Relaxed crystal structures

GaSeI (Pca21), relaxed in r2SCAN+D4:
{"group": "Pca2_1", "cell": {"a": 6.718, "b": 9.118, "c": 6.382}, "sites": [["Ga", "4a", 0.0889, 0.1113, 0], ["Se", "4a", 0.0635, 0.116, 0.3849], ["I", "4a", 0.0428, 0.647, 0.3786]]}

BiSeI (Pnma), relaxed in r2SCAN+D4:
{"group": "Pnma", "cell": {"a": 8.859, "b": 4.237, "c": 10.763}, "sites": [["Bi", "4c", 0.1215, 0.25, 0.1288], ["Se", "4c", 0.8313, 0.25, 0.0464], ["I", "4c", 0.5165, 0.25, 0.8247]]}

IrSeI (P63mc), relaxed in r2SCAN+D4:
{"group": "P6_3mc", "cell": {"a": 3.802, "c": 11.933}, "sites": [["Ir", "2b", "1/3", "2/3", 0], ["Se", "2a", 0, 0, 0.1029], ["I", "2b", "1/3", "2/3", 0.3707]]}

IrSeI (C2/m), relaxed in r2SCAN+D4:
{"group": "C2/m", "cell": {"a": 13.691, "b": 3.768, "c": 6.71, "beta": 117.51}, "sites": [["Ir", "4i", 0.2515, 0, 0.2351], ["Se", "4i", 0.3521, 0.5, 0.1756], ["I", "4i", 0.3742, 0, 0.6948]]}

Ir3Se5I (Cm), relaxed in r2SCAN+D4:
{"group": "Cm", "cell": {"a": 16.448, "b": 3.778, "c": 5.994, "beta": 96.11}, "sites": [["Ir", "2a", 0, 0, 0], ["Ir", "2a", 0.146, 0.5, 0.5465], ["Ir", "2a", 0.3519, 0, 0.4529], ["Se", "2a", 0.0635, 0, 0.3878], ["Se", "2a", 0.932, 0, 0.6138], ["Se", "2a", 0.0885, 0.5, 0.9049], ["Se", "2a", 0.9113, 0.5, 0.0897], ["Se", "2a", 0.2376, 0, 0.7162], ["I", "2a", 0.2548, 0.5, 0.2438]]}

IrSeI (F-43m), relaxed in r2SCAN+D4:
{"group": "F-43m", "cell": {"a": 10.881}, "sites": [["Ir", "16e", 0.1182, 0.1182, 0.1182], ["Se", "16e", 0.8939, 0.8939, 0.8939], ["I", "16e", 0.3706, 0.3706, 0.3706]]}

PtSeI (P2/m), relaxed in r2SCAN+D4:
{"group": "P2/m", "cell": {"a": 7.414, "b": 3.788, "c": 6.275, "beta": 114.03}, "sites": [["Pt", "1a", 0, 0, 0], ["Pt", "1e", 0.5, 0.5, 0], ["Se", "2m", 0.7255, 0, 0.1536], ["I", "2n", 0.1764, 0.5, 0.3177]]}

PtSeI (P21/m), relaxed in r2SCAN+D4:
{"group": "P2_1/m", "cell": {"a": 13.706, "b": 3.744, "c": 6.957, "beta": 103.73}, "sites": [["Pt", "2e", 0.1103, 0.25, 0.9623], ["Pt", "2e", 0.3109, 0.75, 0.7103], ["Se", "2e", 1.0028, 0.75, 0.7932], ["Se", "2e", 0.1941, 0.25, 0.6779], ["I", "2e", 0.2299, 0.75, 0.1781], ["I", "2e", 0.4459, 0.25, 0.7183]]}

IrSeI (P42/mmc), relaxed in r2SCAN+D4:
{"group": "P4_2/mmc", "cell": {"a": 7.952, "c": 4.919}, "sites": [["Ir", "4j", 0.2452, 0, 0], ["Se", "4l", 0.1933, 0, 0.5], ["I", "4k", 0.2257, 0.5, 0.5]]}

Ir3Se2I5 (P-1), relaxed in r2SCAN+D4:
{"group": "P-1", "cell": {"a": 10.159, "b": 10.199, "c": 6.778, "alpha": 95.15, "beta": 70.75, "gamma": 119.07}, "sites": [["Ir", "2i", 0.286, 0.8523, 0.0027], ["Ir", "2i", 0.4396, 0.2989, -0.0071], ["Ir", "2i", 0.1594, 0.4386, -0.0066], ["Se", "2i", 0.3343, 0.4623, 0.1896], ["Se", "2i", 0.6137, 0.3199, 0.1923], ["I", "2i", 0.47, 0.8974, 0.2303], ["I", "2i", 1.0431, 0.6036, 0.231], ["I", "2i", 0.1896, 1.0446, 0.2354], ["I", "2i", 0.8945, 0.1869, 0.2294], ["I", "2i", 0.7201, 0.7134, 0.2673]]}
